Relaxed structures: PtTeSe on Mo0.25W0.75Se2

In the stack, the two sheets are strained by up to about 3% to share a cell.

The stack (Mo4Pt13Se45Te13W12), relaxed in r2SCAN+rVV10:
87
Lattice="13.5248 0 0 -6.7624 11.7128 0 0 0 23.5203" pbc="T T F"
Se 0.002 1.954 7.025
Se 3.383 1.952 7.033
Se 6.762 1.956 7.028
Se 10.143 1.951 7.033
Se -1.688 4.876 7.021
Se 1.69 4.878 7.02
Se 5.077 4.879 7.026
Se 8.449 4.877 7.027
Se -3.384 7.811 7.024
Se -0.001 7.81 7.025
Se 3.383 7.815 7.023
Se 6.763 7.809 7.034
Se -5.069 10.735 7.028
Se -1.696 10.737 7.025
Se 1.693 10.738 7.025
Se 5.069 10.736 7.028
Mo 0.001 -0.001 8.669
Mo 6.759 0.001 8.666
W -1.681 2.929 8.664
W 1.686 2.934 8.664
W 5.081 2.935 8.669
W 8.446 2.931 8.67
W 0.001 5.847 8.656
W 6.764 5.848 8.669
Mo 3.384 5.86 8.66
Mo 10.144 5.853 8.662
W -5.065 8.788 8.67
W -1.702 8.788 8.661
W 1.695 8.791 8.66
W 5.065 8.791 8.668
W -3.383 11.705 8.669
W 3.38 11.704 8.669
Se 0.006 1.958 10.307
Se 3.384 1.957 10.306
Se 6.761 1.955 10.314
Se 10.146 1.951 10.307
Se -1.681 4.875 10.297
Se 1.693 4.886 10.294
Se 5.075 4.884 10.309
Se 8.454 4.875 10.311
Se -3.38 7.803 10.303
Se -0.005 7.806 10.287
Se 3.375 7.817 10.301
Se 6.762 7.808 10.307
Se -5.068 10.734 10.313
Se -1.697 10.731 10.307
Se 1.685 10.736 10.306
Se 5.067 10.737 10.312
Se 2.39 0.772 13.745
Se 12.266 1.671 13.748
Se 8.63 2.573 13.745
Se 4.992 3.469 13.747
Se 7.593 6.176 13.745
Se -3.331 8.888 13.749
Se 6.553 9.779 13.743
Se 2.915 10.681 13.748
Se -0.725 11.587 13.747
Se 1.345 4.369 13.757
Se -2.298 5.279 13.756
Se 3.957 7.069 13.753
Se 0.315 7.981 13.761
Pt 0.309 0.169 15.091
Pt 10.193 1.072 15.098
Pt 6.552 1.971 15.097
Pt 2.911 2.87 15.098
Pt -0.733 3.773 15.101
Pt 9.151 4.675 15.099
Pt 5.513 5.575 15.097
Pt 1.873 6.475 15.102
Pt -1.773 7.38 15.099
Pt 8.112 8.28 15.094
Pt 4.473 9.18 15.095
Pt 0.833 10.083 15.099
Pt -2.811 10.983 15.097
Te 8.112 0.473 16.571
Te 4.474 1.372 16.57
Te 0.83 2.27 16.566
Te 10.71 3.173 16.57
Te 7.072 4.073 16.571
Te 3.434 4.972 16.568
Te -0.212 5.877 16.567
Te -3.853 6.777 16.567
Te 6.033 7.677 16.566
Te 2.393 8.58 16.567
Te -1.25 9.483 16.567
Te -4.892 10.383 16.564
Te 4.991 11.282 16.565
